Relaxed surfaces of CrAlO3 (R-3)

Miller indices refer to the conventional cell with roughly a = 4.8 Å, c = 13.3 Å. A slab's termination, or an adsorbate's site, needn't be the most stable one. Unless it was free, the lattice is the bulk crystal's, which may come from another functional.

A (01-12) slab (12 Al, 12 Cr and 36 O atoms), relaxed in r2SCAN+U:
60
Lattice="4.8555 0 0 0 10.5453 0 0 0 23.6611" pbc="T T F"
O 1.718 0.361 7.195
O 1.718 5.634 7.195
O 0.838 3.071 7.269
O 0.838 8.344 7.269
Cr 0.123 1.321 7.607
Cr 0.123 6.594 7.607
Al 2.323 3.94 7.698
Al 2.323 9.213 7.698
O 3.385 2.489 8.162
O 3.903 4.982 8.197
O 3.385 7.761 8.162
O 3.903 10.255 8.197
Cr 2.444 0.905 8.932
Al 4.841 3.566 8.937
Cr 2.444 6.178 8.932
Al 4.841 8.839 8.937
O 0.695 1.741 9.4
O 1.636 4.358 9.385
O 0.695 7.013 9.4
O 1.636 9.631 9.385
O 4.138 3.481 10.667
O 4.138 8.753 10.667
O 3.216 0.899 10.784
O 3.216 6.172 10.784
Al 4.848 1.686 11.12
Al 4.848 6.959 11.12
Cr 2.433 4.362 11.162
Cr 2.433 9.634 11.162
O 0.952 0.268 11.835
O 1.476 2.769 11.826
O 0.952 5.54 11.835
O 1.476 8.042 11.826
Al 2.435 1.351 12.541
Cr 4.85 3.948 12.499
Al 2.435 6.623 12.541
Cr 4.85 9.221 12.499
O 4.067 2.138 12.877
O 4.067 7.41 12.877
O 3.145 4.829 12.994
O 3.145 10.102 12.994
O 1.733 1.296 14.261
O 0.792 3.951 14.276
O 1.733 6.569 14.261
O 0.792 9.224 14.276
Cr 4.839 2.132 14.729
Al 2.442 4.743 14.724
Cr 4.839 7.404 14.729
Al 2.442 10.016 14.724
O 3.898 0.548 15.499
O 3.38 3.327 15.464
O 3.898 5.821 15.499
O 3.38 8.6 15.464
Al 0.104 4.37 15.963
Al 0.104 9.642 15.963
Cr 2.305 1.716 16.054
Cr 2.305 6.989 16.054
O 1.59 5.239 16.392
O 1.59 10.511 16.392
O 0.71 2.676 16.466
O 0.71 7.949 16.466

A (0001) slab (8 Al, 8 Cr and 24 O atoms), relaxed in r2SCAN+U:
40
Lattice="4.8555 0 0 -2.4277 4.205 0 0 0 31.6701" pbc="T T F"
Al 0 0 7.855
O 1.686 0.053 7.971
O 3.967 1.434 7.971
O 1.63 2.718 7.971
Cr 0 2.803 8.981
Cr 2.428 1.402 9.194
O 0.718 1.471 10.284
O -1.513 2.847 10.284
O 0.795 4.092 10.284
Al 0 0 11.156
Al 0 2.803 11.597
O -0.699 1.31 12.444
O 1.643 2.944 12.444
O -0.944 4.156 12.444
Cr 2.428 1.402 13.404
Cr 0 0 13.803
O 3.132 0.097 14.764
O 0.946 1.444 14.764
O 3.205 2.664 14.764
Al 0 2.803 15.599
Al 2.428 1.402 16.071
O -0.777 1.541 16.906
O 1.482 2.761 16.906
O -0.704 4.108 16.906
Cr 0 0 17.867
Cr 0 2.803 18.266
O 3.371 0.049 19.226
O 0.785 1.261 19.226
O 3.127 2.895 19.226
Al 2.428 1.402 20.073
Al 0 0 20.514
O 1.633 0.113 21.386
O 3.941 1.358 21.386
O 1.709 2.734 21.386
Cr 0 2.803 22.476
Cr 2.428 1.402 22.689
O 0.797 1.487 23.7
O -1.539 2.771 23.7
O 0.741 4.152 23.7
Al 0 0 23.815

A (2-1-13) slab (20 Al, 20 Cr and 60 O atoms), relaxed in r2SCAN+U:
100
Lattice="8.4099 0 0 -2.8033 10.1659 0 0 0 24.7589" pbc="T T F"
Cr 5.4 2.3 7.493
Cr 3.998 7.383 7.493
O 5.486 0.518 7.757
O 4.085 5.601 7.757
O 2.678 0.375 7.938
O 1.277 5.458 7.938
O 0.146 0.39 7.955
O -1.255 5.473 7.955
O 1.431 3.043 8.115
O 0.029 8.126 8.115
O 7.045 2.793 8.209
Al -0.008 4.12 8.153
O 5.644 7.876 8.209
Al -1.409 9.203 8.153
O 4.039 3.054 8.318
Al 2.692 4.41 8.299
O 2.637 8.137 8.318
Al 1.29 9.493 8.299
Cr 7.073 0.906 9.031
Cr 5.671 5.989 9.031
Cr 1.435 1.377 9.094
Cr 0.033 6.46 9.094
O -0.088 4.49 9.981
O -1.49 9.573 9.981
O 2.928 4.428 10.109
O 1.527 9.511 10.109
Al 4.18 2.914 10.181
O 5.525 4.377 10.151
Al 2.778 7.997 10.181
O 4.123 9.46 10.151
O 5.704 1.85 10.304
O 4.303 6.933 10.304
O -0.149 1.819 10.363
Al 7.001 3.29 10.427
O -1.551 6.902 10.363
Al 5.6 8.373 10.427
O 2.834 1.732 10.538
O 1.432 6.815 10.538
Cr 1.375 4.93 11.213
Cr -0.026 10.013 11.213
Cr 5.613 0.184 11.388
Cr 4.212 5.267 11.388
O 4.154 3.363 12.078
O 2.753 8.446 12.078
Al 0.019 1.743 12.24
O 7.141 3.237 12.243
Al -1.383 6.826 12.24
O 5.74 8.32 12.243
O 1.3 3.237 12.263
O -0.101 8.32 12.263
O 1.503 0.686 12.496
O 4.072 0.687 12.516
Al 2.784 2.181 12.519
O 0.101 5.769 12.496
O 2.67 5.769 12.516
Al 1.383 7.263 12.519
O 7.059 0.561 12.681
O 5.657 5.644 12.681
Cr 5.6 3.74 13.37
Cr 4.198 8.823 13.37
Cr 0.026 4.076 13.546
Cr -1.375 9.159 13.546
O -0.031 2.192 14.221
O -1.432 7.275 14.221
Al 4.212 0.633 14.331
Al 2.81 5.716 14.331
O 2.953 2.104 14.396
O 1.551 7.187 14.396
O 5.509 2.074 14.455
O 4.107 7.157 14.455
Al 7.034 1.01 14.578
O 4.287 4.629 14.608
O 6.883 4.578 14.65
Al 5.632 6.093 14.578
O 2.885 9.712 14.608
O 5.482 9.661 14.65
O 1.49 4.517 14.778
O 0.088 9.6 14.778
Cr 1.369 2.547 15.665
Cr 4.14 3.017 15.728
Cr -0.033 7.63 15.665
Cr 2.739 8.1 15.728
O 7.174 0.87 16.441
O 5.773 5.953 16.441
O 4.168 1.131 16.55
Al 7.12 4.596 16.46
O 2.766 6.214 16.55
Al 5.718 9.679 16.46
O 1.373 0.881 16.644
Al 1.409 4.886 16.605
O -0.029 5.964 16.644
Al 0.008 9.969 16.605
O 0.125 3.549 16.821
O 2.657 3.534 16.804
O -1.277 8.632 16.821
O 1.255 8.617 16.804
O 5.727 3.405 17.002
O 4.325 8.488 17.002
Cr 5.813 1.623 17.266
Cr 4.412 6.706 17.266

A (10-17) slab (24 Al, 24 Cr and 72 O atoms), relaxed in r2SCAN+U:
120
Lattice="4.8555 0 0 0 21.5601 0 0 0 27.4609" pbc="T T F"
O 3.382 19.817 7.211
O 0.784 21.131 7.609
Al 0.035 1.023 8.106
Cr 4.804 19.437 8.247
O 3.195 1.073 8.265
Cr 2.479 20.818 8.46
O 4.178 17.482 8.605
O 0.855 2.339 8.839
O 3.298 13.065 9.017
O 1.763 19.113 9.266
O 3.185 3.635 9.397
O 0.686 14.426 9.428
Al 4.791 16.01 9.502
Al 2.655 17.609 9.564
O 3.98 20.404 9.794
Cr 2.433 1.866 9.9
Al 2.413 5.034 9.986
Cr 4.733 12.68 10.043
O 0.715 5.08 10.084
O 3.123 15.837 10.105
O 1.649 0.027 10.276
Cr 4.847 3.285 10.306
Cr 2.368 13.996 10.298
O 4.126 10.687 10.43
O 0.995 16.964 10.604
O 3.237 6.36 10.679
Al 2.431 19.944 10.94
O 4.148 1.529 10.958
O 1.695 12.277 11.066
Al 0.022 21.39 11.105
O 0.692 7.665 11.241
O 3.17 18.211 11.216
Al 4.764 9.229 11.331
Al 2.602 10.781 11.398
O 1.51 2.81 11.538
O 3.901 13.537 11.611
Cr 4.812 5.859 11.743
O 0.806 19.7 11.813
O 3.104 9.006 11.93
Cr 2.415 16.43 11.898
O 4.048 3.978 12.045
Cr 0.037 17.909 12.088
Cr 2.339 7.205 12.173
O 1.621 14.668 12.154
O 3.39 20.822 12.271
O 0.977 10.134 12.438
Al 0.034 2.239 12.701
O 1.683 5.426 12.773
Al 2.395 13.058 12.801
O 4.163 16.167 12.762
O 0.717 0.498 12.863
Al 2.424 3.703 12.914
Al 4.834 14.46 12.928
O 3.133 11.347 13.053
O 3.886 6.677 13.378
O 1.495 17.379 13.354
O 3.244 1.992 13.507
Cr 0.001 20.292 13.518
O 0.76 12.806 13.648
Cr 2.464 0.201 13.713
Cr 2.391 9.558 13.748
O 4.095 18.513 13.812
Cr 4.855 11.027 13.943
O 1.611 7.766 13.954
O 0.969 3.082 14.083
O 3.361 13.94 14.107
O 1.723 19.972 14.408
Al 2.431 6.056 14.547
Al 0.022 16.859 14.533
O 4.139 9.261 14.598
O 3.172 4.333 14.688
O 0.692 15.152 14.699
Al 2.461 18.261 14.66
Al 4.822 7.52 14.76
O 3.879 21.185 15.023
O 1.465 10.497 15.19
Cr 2.516 2.554 15.288
O 3.235 16.651 15.307
O 0.807 5.781 15.416
Cr 4.818 13.41 15.373
O 1.752 0.753 15.531
O 4.049 11.619 15.648
Cr 2.441 14.889 15.562
Cr 0.043 3.9 15.718
O 0.954 17.782 15.85
O 3.346 6.949 15.923
Al 0.092 0.53 16.13
Al 2.253 20.538 16.063
O 4.163 2.094 16.22
O 1.686 13.108 16.244
Al 4.834 9.929 16.356
O 3.16 19.042 16.395
O 0.707 8.23 16.503
Al 2.424 11.375 16.521
O 1.618 3.398 16.781
O 3.86 14.355 16.857
O 0.73 20.633 17.03
Cr 0.009 6.474 17.155
O 3.206 9.732 17.185
Cr 2.488 17.323 17.163
O 4.141 4.679 17.377
O 1.733 15.482 17.356
Cr 0.123 18.639 17.418
Al 2.442 4.725 17.475
Cr 2.422 7.893 17.56
O 0.876 10.915 17.667
Al 2.201 13.71 17.897
Al 0.064 15.309 17.959
O 4.169 16.893 18.033
O 1.671 6.124 18.064
O 3.093 12.206 18.195
O 1.557 18.254 18.444
O 4 7.42 18.622
O 0.677 13.837 18.855
Cr 2.377 10.501 19.001
O 1.66 8.686 19.196
Cr 0.052 11.882 19.213
Al 4.82 8.736 19.355
O 4.072 10.188 19.852
O 1.474 11.502 20.25
